Relaxed crystal structures

PdSe2 (C2/c), relaxed in HSE06:
{"group": "C2/c", "cell": {"a": 10.811, "b": 4.318, "c": 6.707, "beta": 125.58}, "sites": [["Pd", "4c", 0.25, 0.25, 0], ["Se", "8f", 0.1098, 0.1504, 0.5573]]}
